Relaxed structures: Im-3m Nb(110) on Fm-3m CeO2(110)

6 cells of Nb(110) on 2 of CeO2(110), with [1-1-1] along [001]; the film is strained by −5.0% and −5.0% in the plane and +7.9% along its normal. The learned potential PET-MAD placed the film on the substrate, for up to three pairs of terminations. DFT then relaxed up to 6 Å on each side of the interface, with the rest of the substrate held and the rest of the film rigid, and the same atoms of each slab alone.

The interface (Ce20Nb30O40), relaxed in r2SCAN+rVV10:
90
Lattice="0 5.4222 0 -7.6681 0 0 0 0 43.2" pbc="T T F"
O -3.834 1.415 6.808
O 0 1.415 6.808
O -3.843 3.987 6.812
O -0.008 3.987 6.812
Ce -5.75 2.706 6.936
Ce -1.916 2.706 6.936
Ce -3.833 5.419 8.572
Ce 0.001 5.419 8.572
O -5.748 1.36 8.683
O -1.915 1.36 8.683
O -5.751 4.057 8.683
O -1.917 4.057 8.683
O -3.833 1.354 10.599
O 0.001 1.354 10.599
Ce -5.751 2.711 10.643
Ce -1.917 2.711 10.643
O -3.835 4.06 10.598
O -0.001 4.06 10.598
Ce -3.834 0 12.508
Ce 0 0 12.508
O -5.751 1.355 12.508
O -1.917 1.355 12.508
O -5.751 4.067 12.508
O -1.917 4.067 12.508
O -3.834 1.355 14.425
O 0 1.355 14.425
Ce -5.751 2.711 14.425
Ce -1.917 2.711 14.425
O -3.834 4.067 14.425
O 0 4.067 14.425
Ce -3.834 0 16.342
Ce 0 0 16.342
O -5.751 1.355 16.342
O -1.917 1.355 16.342
O -5.751 4.067 16.342
O -1.917 4.067 16.342
O -3.834 1.355 18.259
O 0 1.355 18.259
Ce -5.751 2.711 18.259
Ce -1.917 2.711 18.259
O -3.834 4.067 18.259
O 0 4.067 18.259
Ce -3.858 0.002 20.131
Ce -7.641 5.421 20.138
O -1.906 1.355 20.207
O -1.911 4.058 20.203
O -5.76 1.36 20.272
O -5.752 4.058 20.284
Ce -1.911 2.708 21.936
O -3.781 1.376 22.203
Ce -5.747 2.715 22.166
O -3.756 4.066 22.224
O -0.053 1.36 22.27
O -0.071 4.062 22.257
Ce -3.841 0.011 23.917
Ce -7.612 5.418 23.971
O -5.723 4.075 24.233
O -5.714 1.282 24.311
O -2.017 1.697 25.235
O -1.997 4.488 25.234
Nb -5.659 3.9 26.283
Nb -5.638 1.228 26.374
Nb -3.07 3.082 26.518
Nb -3.081 0.378 26.694
Nb -0.499 2.018 26.701
Nb -0.494 4.725 26.799
Nb -4.384 2.156 29.028
Nb -4.395 4.852 29.038
Nb -6.88 0.297 29.124
Nb -1.823 1.236 29.093
Nb -6.889 2.991 29.086
Nb -1.843 3.932 29.096
Nb -3.091 0.321 31.564
Nb -5.647 1.225 31.564
Nb -0.535 2.129 31.564
Nb -3.091 3.032 31.564
Nb -5.647 3.936 31.564
Nb -0.535 4.84 31.564
Nb -6.924 0.323 34.061
Nb -1.812 1.226 34.061
Nb -4.368 2.13 34.061
Nb -6.924 3.034 34.061
Nb -1.812 3.937 34.061
Nb -4.368 4.841 34.061
Nb -3.09 0.32 36.449
Nb -5.646 1.224 36.449
Nb -0.534 2.127 36.449
Nb -3.09 3.031 36.449
Nb -5.646 3.935 36.449
Nb -0.534 4.838 36.449

The strained slab of Im-3m Nb(110) alone (Nb30), relaxed in r2SCAN+rVV10:
30
Lattice="0 5.4222 0 -7.6681 0 0 0 0 23.04" pbc="T T F"
Nb -3.059 0.308 6.628
Nb -5.615 1.212 6.628
Nb -0.503 2.115 6.628
Nb -3.059 3.019 6.628
Nb -5.615 3.923 6.628
Nb -0.503 4.826 6.628
Nb -6.893 0.308 9.043
Nb -1.781 1.212 9.043
Nb -4.337 2.115 9.043
Nb -6.893 3.019 9.043
Nb -1.781 3.923 9.043
Nb -4.337 4.827 9.043
Nb -3.059 0.308 11.519
Nb -5.615 1.212 11.519
Nb -0.503 2.115 11.519
Nb -3.059 3.019 11.519
Nb -5.615 3.923 11.519
Nb -0.503 4.826 11.519
Nb -6.893 0.309 14.015
Nb -1.78 1.213 14.015
Nb -4.336 2.117 14.015
Nb -6.893 3.02 14.015
Nb -1.78 3.924 14.015
Nb -4.336 4.828 14.015
Nb -3.058 0.306 16.403
Nb -5.614 1.21 16.403
Nb -0.502 2.114 16.403
Nb -3.058 3.018 16.403
Nb -5.614 3.921 16.403
Nb -0.502 4.825 16.403
